Relaxed structures: Fm-3m Cu(110) on Fm-3m K2Se(110)

9 cells of Cu(110) on 2 of K2Se(110), with [1-1-4] along [001]; the film is strained by +0.9% and +0.9% in the plane and −0.5% along its normal. The learned potential PET-MAD placed the film on the substrate, for up to three pairs of terminations. DFT then relaxed up to 6 Å on each side of the interface, with the rest of the substrate held and the rest of the film rigid, and the same atoms of each slab alone.

The interface (Cu90K28Se14), relaxed in r2SCAN+rVV10:
132
Lattice="0 7.6361 0 -10.7991 0 0 0 0 43.2" pbc="T T F"
K -8.104 1.771 6.896
K -2.705 1.771 6.896
K -8.104 5.866 6.893
K -2.704 5.866 6.893
Se -5.407 7.634 7.034
Se -0.007 7.634 7.034
Se -8.107 3.818 9.491
Se -2.707 3.818 9.491
K -5.404 1.921 9.606
K -0.004 1.921 9.606
K -5.403 5.715 9.61
K -0.004 5.715 9.61
Se -5.4 0 12.257
Se 0 0 12.257
K -8.099 1.909 12.257
K -2.7 1.909 12.257
K -8.099 5.727 12.257
K -2.7 5.727 12.257
K -5.4 1.909 14.957
K 0 1.909 14.957
Se -8.099 3.818 14.957
Se -2.7 3.818 14.957
K -5.4 5.727 14.957
K 0 5.727 14.957
Se -5.4 0 17.657
Se 0 0 17.657
K -8.099 1.909 17.657
K -2.7 1.909 17.657
K -8.099 5.727 17.657
K -2.7 5.727 17.657
K -0.032 1.939 20.27
Se -8.091 3.74 20.262
Se -2.724 3.902 20.259
K -10.78 5.706 20.279
K -5.313 1.927 20.496
K -5.498 5.705 20.467
K -8.141 1.569 22.821
K -2.7 6.099 22.812
Se -0.022 0.014 22.991
K -2.23 2.492 23.059
K -8.553 5.199 23.055
Se -5.435 7.621 23.549
Cu -1.226 0.385 25.218
Cu -4.806 5.636 25.25
Cu -9.648 7.312 25.216
Cu -3.739 1.154 25.301
Cu -6.073 2.082 25.266
Cu -0.036 3.858 25.332
Cu -7.141 6.56 25.311
Cu -8.466 3.032 25.431
Cu -2.411 4.678 25.434
Cu -1.88 2.507 26.4
Cu -4.264 3.415 26.359
Cu -6.615 4.3 26.363
Cu -8.997 5.201 26.406
Cu -7.885 0.914 26.499
Cu -10.268 1.747 26.47
Cu -0.612 5.962 26.476
Cu -2.997 6.8 26.497
Cu -5.439 0.041 26.628
Cu -1.236 0.456 27.703
Cu -3.639 1.331 27.746
Cu -6.05 2.189 27.73
Cu -0.043 3.855 27.746
Cu -4.832 5.524 27.723
Cu -7.242 6.384 27.749
Cu -9.646 7.257 27.703
Cu -8.44 3.037 27.803
Cu -2.445 4.676 27.804
Cu -5.442 0.038 29.032
Cu -7.838 0.881 28.997
Cu -10.238 1.729 28.987
Cu -1.834 2.573 28.981
Cu -4.247 3.427 28.976
Cu -6.637 4.287 28.976
Cu -9.052 5.141 28.983
Cu -0.647 5.984 28.988
Cu -3.048 6.833 28.995
Cu -1.246 0.464 30.228
Cu -3.64 1.318 30.242
Cu -6.045 2.169 30.24
Cu -0.044 3.857 30.246
Cu -4.841 5.546 30.238
Cu -7.247 6.396 30.242
Cu -9.641 7.251 30.229
Cu -8.442 3.011 30.257
Cu -2.445 4.704 30.257
Cu -5.444 0.039 31.502
Cu -7.843 0.888 31.502
Cu -10.243 1.736 31.502
Cu -1.844 2.585 31.502
Cu -4.244 3.433 31.502
Cu -6.643 4.282 31.502
Cu -9.043 5.13 31.502
Cu -0.644 5.979 31.502
Cu -3.044 6.827 31.502
Cu -1.243 0.463 32.731
Cu -3.643 1.311 32.731
Cu -6.043 2.16 32.731
Cu -8.443 3.008 32.731
Cu -0.043 3.857 32.731
Cu -2.443 4.705 32.731
Cu -4.843 5.554 32.731
Cu -7.243 6.402 32.731
Cu -9.643 7.251 32.731
Cu -5.44 0.038 33.958
Cu -7.84 0.886 33.958
Cu -10.24 1.735 33.958
Cu -1.84 2.583 33.958
Cu -4.24 3.432 33.958
Cu -6.64 4.28 33.958
Cu -9.04 5.129 33.958
Cu -0.64 5.977 33.958
Cu -3.04 6.825 33.958
Cu -1.242 0.46 35.252
Cu -3.642 1.308 35.252
Cu -6.042 2.157 35.252
Cu -8.441 3.005 35.252
Cu -0.042 3.854 35.252
Cu -2.442 4.702 35.252
Cu -4.842 5.55 35.252
Cu -7.241 6.399 35.252
Cu -9.641 7.247 35.252
Cu -5.442 0.035 36.371
Cu -7.842 0.883 36.371
Cu -10.242 1.731 36.371
Cu -1.843 2.58 36.371
Cu -4.243 3.428 36.371
Cu -6.642 4.277 36.371
Cu -9.042 5.125 36.371
Cu -0.643 5.974 36.371
Cu -3.043 6.822 36.371

The strained slab of Fm-3m Cu(110) alone (Cu90), relaxed in r2SCAN+rVV10:
90
Lattice="0 7.6361 0 -10.7991 0 0 0 0 24" pbc="T T F"
Cu -1.249 0.467 6.451
Cu -3.648 1.315 6.451
Cu -6.048 2.164 6.451
Cu -8.448 3.012 6.451
Cu -0.049 3.861 6.451
Cu -2.449 4.709 6.451
Cu -4.848 5.558 6.451
Cu -7.248 6.406 6.451
Cu -9.648 7.255 6.451
Cu -5.448 0.043 7.571
Cu -7.848 0.891 7.571
Cu -10.248 1.74 7.571
Cu -1.848 2.588 7.571
Cu -4.248 3.437 7.571
Cu -6.648 4.285 7.571
Cu -9.048 5.134 7.571
Cu -0.649 5.982 7.571
Cu -3.048 6.831 7.571
Cu -1.248 0.468 8.873
Cu -3.648 1.316 8.873
Cu -6.048 2.164 8.873
Cu -8.448 3.013 8.873
Cu -0.049 3.861 8.873
Cu -2.448 4.71 8.873
Cu -4.848 5.558 8.873
Cu -7.248 6.407 8.873
Cu -9.648 7.255 8.873
Cu -5.449 0.043 10.108
Cu -7.848 0.892 10.108
Cu -10.248 1.74 10.108
Cu -1.849 2.589 10.108
Cu -4.249 3.437 10.108
Cu -6.649 4.286 10.108
Cu -9.048 5.134 10.108
Cu -0.649 5.983 10.108
Cu -3.049 6.831 10.108
Cu -1.249 0.468 11.364
Cu -3.649 1.317 11.364
Cu -6.049 2.165 11.364
Cu -8.449 3.013 11.364
Cu -0.05 3.862 11.364
Cu -2.449 4.71 11.364
Cu -4.849 5.559 11.364
Cu -7.249 6.407 11.364
Cu -9.649 7.256 11.364
Cu -5.449 0.044 12.619
Cu -7.849 0.892 12.619
Cu -10.249 1.741 12.619
Cu -1.85 2.589 12.619
Cu -4.25 3.438 12.619
Cu -6.649 4.286 12.619
Cu -9.049 5.135 12.619
Cu -0.65 5.983 12.619
Cu -3.05 6.832 12.619
Cu -1.249 0.468 13.849
Cu -3.649 1.316 13.849
Cu -6.049 2.165 13.849
Cu -8.449 3.013 13.849
Cu -0.049 3.861 13.849
Cu -2.449 4.71 13.849
Cu -4.849 5.558 13.849
Cu -7.249 6.407 13.849
Cu -9.649 7.255 13.849
Cu -5.446 0.043 15.075
Cu -7.846 0.891 15.075
Cu -10.245 1.739 15.075
Cu -1.846 2.588 15.075
Cu -4.246 3.436 15.075
Cu -6.646 4.285 15.075
Cu -9.046 5.133 15.075
Cu -0.646 5.982 15.075
Cu -3.046 6.83 15.075
Cu -1.248 0.464 16.369
Cu -3.648 1.313 16.369
Cu -6.047 2.161 16.369
Cu -8.447 3.01 16.369
Cu -0.048 3.858 16.369
Cu -2.448 4.707 16.369
Cu -4.848 5.555 16.369
Cu -7.247 6.404 16.369
Cu -9.647 7.252 16.369
Cu -5.448 0.039 17.489
Cu -7.848 0.888 17.489
Cu -10.248 1.736 17.489
Cu -1.849 2.585 17.489
Cu -4.248 3.433 17.489
Cu -6.648 4.282 17.489
Cu -9.048 5.13 17.489
Cu -0.649 5.978 17.489
Cu -3.049 6.827 17.489
